Relaxed structures: F-43m GaP(110) on Amm2 BaTiO3(010)

1 cell of GaP(110) on 1 of BaTiO3(010), with [1-10] along [100]; the film is strained by +4.6% and +3.4% in the plane and −1.8% along its normal. The learned potential PET-MAD placed the film on the substrate, for up to three pairs of terminations. DFT then relaxed up to 6 Å on each side of the interface, with the rest of the substrate held and the rest of the film rigid, and the same atoms of each slab alone.

The strained slab of F-43m GaP(110) alone (10 Ga and 10 P atoms), relaxed in r2SCAN+rVV10:
20
Lattice="3.9716 0 0 0 5.6833 0 0 0 30.72" pbc="T T F"
P 0.066 3.982 6.732
Ga 2.05 2.858 7.309
Ga 0.069 5.322 8.701
P 2.053 1.015 8.756
P 0.064 3.888 10.636
Ga 2.05 2.487 10.664
P 2.047 1.024 12.532
Ga 0.06 5.316 12.532
Ga 2.046 2.474 14.419
P 0.061 3.866 14.419
P 2.047 1.024 16.306
Ga 0.06 5.316 16.306
Ga 2.046 2.474 18.193
P 0.061 3.866 18.194
P 2.05 1.045 20.088
Ga 0.064 5.329 20.061
Ga 2.054 2.479 22.023
P 0.068 3.855 21.966
Ga 0.064 0.015 23.413
P 2.051 1.139 23.988
